Relaxed structures from a DFT study of Sc on In's site at the I1 stacking fault on (0001) in InN (P63mc)

They can include metastable forms and reference structures, such as a clean host or a free molecule. Learned potentials proposed many of the starting structures, and made any amorphous part.

A guest at one site (In107N108Sc), relaxed in r2SCAN:
216
Lattice="10.6427 -6.1446 0 0 12.2892 0 -1.7738 1.0241 25.7689" pbc="T T T"
N 3.547 0.003 2.149
N 1.777 3.07 2.149
N 5.318 3.07 2.149
N 5.321 -3.072 2.158
N 8.869 -3.073 2.158
N 0 0 2.156
N 7.095 0 2.156
N 8.868 3.072 2.158
N 0 6.144 2.158
N 3.547 6.144 2.156
N 7.095 6.144 2.158
N 1.774 9.217 2.158
In 7.095 -4.097 2.849
In 1.775 -1.023 2.846
In 5.319 -1.023 2.846
In 8.868 -1.024 2.849
In 0.002 2.049 2.846
In 3.547 2.048 2.85
In 7.093 2.049 2.846
In 1.774 5.118 2.846
In 5.321 5.118 2.846
In 8.869 5.12 2.849
In 0 8.193 2.849
In 3.547 8.192 2.849
N 7.095 -4.097 5.019
N 1.775 -1.024 5.017
N 5.32 -1.024 5.017
N 8.868 -1.024 5.019
N 0.001 2.048 5.017
N 3.547 2.048 5.019
N 7.094 2.048 5.017
N 1.774 5.119 5.017
N 5.321 5.119 5.017
N 8.869 5.12 5.019
N 0 8.193 5.019
N 3.547 8.192 5.019
In 5.321 -3.072 5.711
In 8.869 -3.073 5.711
In 0 0 5.71
In 3.547 0 5.712
In 7.094 0 5.71
In 1.773 3.072 5.712
In 5.321 3.072 5.712
In 8.868 3.072 5.711
In 0 6.144 5.711
In 3.547 6.144 5.71
In 7.094 6.144 5.711
In 1.774 9.217 5.711
N 5.321 -3.072 7.881
N 8.869 -3.073 7.881
N 0 0 7.881
N 3.547 0 7.882
N 7.095 0 7.881
N 1.774 3.072 7.882
N 5.321 3.072 7.882
N 8.868 3.072 7.881
N 0 6.144 7.881
N 3.547 6.144 7.881
N 7.095 6.144 7.881
N 1.774 9.217 7.881
In 7.095 -4.097 8.574
In 1.773 -1.024 8.575
In 5.321 -1.024 8.575
In 8.869 -1.024 8.574
In 0 2.048 8.574
In 3.547 2.048 8.575
In 7.095 2.048 8.575
In 1.774 5.12 8.574
In 5.321 5.12 8.575
In 8.869 5.12 8.574
In 0 8.193 8.574
In 3.547 8.193 8.574
N 7.095 -4.097 10.744
N 1.774 -1.024 10.744
N 5.321 -1.024 10.744
N 8.869 -1.024 10.744
N 0 2.048 10.744
N 3.548 2.048 10.744
N 7.095 2.048 10.744
N 1.774 5.12 10.744
N 5.321 5.12 10.744
N 8.869 5.12 10.744
N 0 8.193 10.744
N 3.547 8.193 10.744
In 5.321 -3.073 11.44
In 8.869 -3.073 11.44
In 0 0 11.44
In 3.547 0 11.44
In 7.095 0 11.441
In 1.774 3.072 11.44
In 5.321 3.072 11.44
In 8.869 3.072 11.44
In 0 6.144 11.44
In 3.547 6.144 11.44
In 7.095 6.144 11.44
In 1.774 9.216 11.44
N 5.321 -3.073 13.616
N 8.869 -3.073 13.616
N 0 0 13.616
N 3.547 0 13.616
N 7.095 0 13.617
N 1.773 3.072 13.615
N 5.321 3.072 13.616
N 8.869 3.072 13.616
N 0 6.144 13.616
N 3.547 6.144 13.616
N 7.095 6.144 13.617
N 1.773 9.216 13.617
In 8.869 -5.121 14.316
In 3.547 -2.048 14.315
In 7.095 -2.049 14.315
In 1.773 1.024 14.316
In 5.321 1.024 14.316
In 8.869 1.024 14.315
In 0 4.096 14.315
In 3.547 4.096 14.316
In 7.094 4.096 14.315
In 1.773 7.168 14.316
In 5.32 7.168 14.315
In 0 10.241 14.315
N 8.869 -5.12 16.486
N 3.547 -2.048 16.485
N 7.096 -2.049 16.485
N 1.773 1.025 16.485
N 5.32 1.024 16.486
N 8.87 1.023 16.485
N 0.001 4.095 16.485
N 3.546 4.095 16.485
N 7.094 4.095 16.485
N 1.773 7.167 16.486
N 5.32 7.168 16.485
N -0.001 10.242 16.485
In 5.321 -3.073 17.176
In 8.87 -3.072 17.179
In 0.001 0.001 17.179
In 3.545 0.001 17.179
In 7.095 0 17.176
In 1.773 3.072 17.183
In 5.319 3.073 17.179
In 8.869 3.072 17.176
In 0 6.142 17.179
In 3.547 6.142 17.179
In 7.095 6.144 17.176
In 1.773 9.216 17.176
N 5.321 -3.073 19.346
N 8.871 -3.071 19.35
N 0.002 0.001 19.35
N 3.544 0.001 19.35
N 7.095 0 19.345
N 5.319 3.073 19.35
N 8.869 3.072 19.346
N -0.001 6.141 19.35
N 3.547 6.141 19.35
N 7.095 6.144 19.345
N 1.773 9.216 19.346
N 1.773 3.072 19.351
In 8.868 -5.121 20.038
In 3.547 -2.049 20.038
In 7.095 -2.049 20.038
In 5.321 1.023 20.038
In 8.868 1.023 20.038
In 7.094 4.096 20.038
In 1.773 7.168 20.038
In 5.321 7.168 20.038
In 0 10.241 20.038
In 1.773 1.024 20.052
In 0 4.096 20.052
In 3.547 4.096 20.052
N 8.868 -5.121 22.206
N 7.098 -2.051 22.207
N 3.547 -2.045 22.207
N 5.321 1.023 22.207
N 8.872 1.022 22.207
N 1.773 1.071 22.228
N 0.04 4.072 22.228
N 3.506 4.072 22.228
N 7.091 4.094 22.207
N 1.773 7.169 22.207
N 5.318 7.166 22.207
N 0 10.244 22.207
In 5.321 -3.073 22.898
In 8.877 -3.07 22.895
In 0.007 0.006 22.895
In 3.54 0.006 22.895
In 7.095 0 22.898
Sc 1.773 3.072 22.889
In 5.312 3.075 22.895
In 8.869 3.072 22.898
In 0.001 6.135 22.895
In 3.545 6.135 22.895
In 7.095 6.144 22.898
In 1.773 9.216 22.898
N 1.773 3.072 24.996
N 5.321 -3.073 25.067
N 8.87 -3.072 25.065
N 0 0.001 25.065
N 3.546 0.001 25.065
N 7.096 -0.001 25.066
N 5.32 3.072 25.065
N 8.869 3.072 25.067
N 0 6.143 25.065
N 3.547 6.143 25.065
N 7.094 6.144 25.066
N 1.773 9.218 25.066
In 1.773 1.036 25.746
In 0.01 4.09 25.746
In 3.537 4.09 25.746
In 8.868 -5.121 25.755
In 3.547 -2.047 25.757
In 7.097 -2.049 25.757
In 5.321 1.023 25.755
In 7.093 4.095 25.757
In -1.773 7.167 25.757
In 1.773 7.169 25.755
In 5.319 7.167 25.757
In 0 10.243 25.757

A guest at one site (In107N108Sc), relaxed in r2SCAN:
216
Lattice="10.6427 -6.1446 0 0 12.2892 0 -1.7738 1.0241 25.7689" pbc="T T T"
N 0 0 2.088
N 5.32 -3.072 2.159
N 8.869 -3.074 2.157
N 3.546 -0.001 2.157
N 7.095 0 2.16
N 1.773 3.071 2.157
N 5.322 3.072 2.159
N 8.869 3.073 2.157
N 0 6.143 2.159
N 3.547 6.144 2.16
N 7.096 6.144 2.157
N 1.773 9.217 2.157
In 7.094 -4.096 2.847
In 1.763 -1.018 2.838
In 5.319 -1.024 2.849
In 8.869 -1.026 2.849
In 0 2.036 2.838
In 3.548 2.048 2.847
In 7.097 2.049 2.849
In 1.773 5.118 2.849
In 5.323 5.121 2.849
In 8.879 5.126 2.838
In 0 8.192 2.847
In 3.546 8.194 2.849
N 7.095 -4.097 5.017
N 1.771 -1.023 5.01
N 5.321 -1.024 5.019
N 8.869 -1.025 5.019
N 0 2.044 5.01
N 3.547 2.048 5.017
N 7.095 2.048 5.019
N 1.774 5.12 5.019
N 5.322 5.12 5.019
N 8.872 5.122 5.01
N 0 8.193 5.017
N 3.547 8.193 5.019
In 5.322 -3.073 5.71
In 8.871 -3.074 5.707
In 0 0 5.711
In 3.545 -0.001 5.707
In 7.095 0 5.711
In 1.772 3.07 5.707
In 5.321 3.072 5.71
In 8.869 3.074 5.707
In 0 6.145 5.71
In 3.547 6.144 5.711
In 7.097 6.143 5.707
In 1.773 9.219 5.707
N 5.321 -3.073 7.88
N 8.87 -3.073 7.878
N 0 0 7.88
N 3.546 -0.001 7.878
N 7.095 0 7.88
N 1.773 3.071 7.878
N 5.321 3.072 7.88
N 8.869 3.073 7.878
N 0 6.145 7.88
N 3.547 6.144 7.88
N 7.096 6.144 7.878
N 1.774 9.218 7.878
In 7.096 -4.097 8.571
In 1.774 -1.024 8.573
In 5.321 -1.024 8.572
In 8.869 -1.025 8.572
In 0 2.048 8.573
In 3.547 2.047 8.571
In 7.096 2.048 8.572
In 1.774 5.12 8.572
In 5.322 5.12 8.572
In 8.869 5.12 8.573
In 0 8.193 8.571
In 3.547 8.193 8.572
N 7.095 -4.097 10.741
N 1.774 -1.024 10.743
N 5.321 -1.024 10.742
N 8.869 -1.025 10.742
N 0 2.048 10.743
N 3.547 2.048 10.742
N 7.095 2.048 10.742
N 1.774 5.12 10.742
N 5.322 5.12 10.742
N 8.869 5.12 10.743
N 0 8.193 10.742
N 3.547 8.193 10.742
In 5.321 -3.073 11.437
In 8.869 -3.073 11.438
In 0 0 11.439
In 3.548 0 11.439
In 7.095 0 11.438
In 1.774 3.072 11.438
In 5.321 3.072 11.438
In 8.869 3.072 11.438
In 0 6.144 11.438
In 3.547 6.144 11.438
In 7.095 6.144 11.438
In 1.774 9.216 11.439
N 5.321 -3.073 13.614
N 8.869 -3.072 13.614
N 0 0 13.615
N 3.547 0 13.615
N 7.095 0 13.614
N 1.774 3.072 13.615
N 5.321 3.072 13.614
N 8.869 3.072 13.615
N 0 6.144 13.614
N 3.547 6.144 13.614
N 7.095 6.144 13.614
N 1.773 9.217 13.615
In 8.868 -5.121 14.313
In 3.547 -2.049 14.314
In 7.095 -2.049 14.313
In 1.773 1.024 14.314
In 5.321 1.024 14.313
In 8.868 1.024 14.314
In -0.001 4.096 14.313
In 3.547 4.096 14.314
In 7.095 4.096 14.313
In 1.773 7.168 14.313
In 5.321 7.168 14.313
In -0.001 10.241 14.314
N 8.868 -5.121 16.482
N 3.547 -2.049 16.484
N 7.095 -2.049 16.483
N 1.773 1.024 16.483
N 5.321 1.024 16.484
N 8.868 1.024 16.484
N -0.001 4.096 16.483
N 3.547 4.096 16.484
N 7.095 4.096 16.483
N 1.773 7.168 16.484
N 5.321 7.169 16.483
N -0.001 10.241 16.483
In 5.321 -3.073 17.177
In 8.868 -3.073 17.176
In -0.001 0 17.177
In 3.547 0 17.176
In 7.095 -0.001 17.176
In 1.773 3.072 17.177
In 5.321 3.072 17.176
In 8.868 3.073 17.177
In -0.001 6.144 17.176
In 3.547 6.145 17.176
In 7.095 6.145 17.176
In 1.773 9.217 17.176
N 5.322 -3.073 19.347
N 8.868 -3.074 19.346
N -0.002 0.001 19.346
N 3.546 0.001 19.346
N 7.094 -0.001 19.346
N 1.772 3.072 19.347
N 5.322 3.073 19.346
N 8.868 3.073 19.347
N 0 6.143 19.346
N 3.548 6.145 19.346
N 7.096 6.145 19.346
N 1.772 9.217 19.346
In 8.868 -5.121 20.044
In 3.547 -2.048 20.037
In 7.096 -2.05 20.041
In 1.771 1.023 20.041
In 5.321 1.024 20.037
In 8.868 1.024 20.037
In -0.002 4.095 20.041
In 3.547 4.096 20.037
In 7.095 4.098 20.041
In 1.773 7.169 20.038
In 5.323 7.168 20.041
In -0.001 10.243 20.041
N 8.868 -5.121 22.213
N 3.547 -2.048 22.207
N 7.097 -2.05 22.211
N 1.771 1.022 22.211
N 5.321 1.024 22.207
N 8.868 1.024 22.207
N -0.003 4.095 22.211
N 3.547 4.096 22.207
N 7.094 4.099 22.211
N 1.773 7.168 22.207
N 5.323 7.167 22.211
N 0 10.244 22.211
In 5.321 -3.072 22.899
In 8.868 -3.073 22.914
In -0.001 0 22.914
In 3.547 0 22.899
In 7.095 0 22.899
In 1.773 3.072 22.899
In 5.321 3.073 22.899
In 8.868 3.072 22.899
In -0.001 6.144 22.899
In 3.547 6.144 22.899
In 7.095 6.145 22.914
In 1.773 9.217 22.899
N 5.321 -3.072 25.068
N 8.869 -3.12 25.089
N -0.041 0.023 25.089
N 3.544 0.002 25.069
N 7.095 -0.004 25.069
N 1.774 3.072 25.068
N 5.324 3.074 25.069
N 8.869 3.072 25.068
N 0 6.14 25.069
N 3.551 6.146 25.069
N 7.135 6.168 25.089
N 1.77 9.219 25.069
Sc 8.868 -5.121 25.75
In 7.102 -2.054 25.756
In 3.547 -2.049 25.759
In 1.764 1.021 25.756
In 5.321 1.024 25.76
In -0.008 4.09 25.756
In 3.547 4.096 25.759
In 7.097 4.105 25.756
In -1.774 7.169 25.759
In 1.773 7.168 25.76
In 5.33 7.165 25.756
In -0.002 10.25 25.756
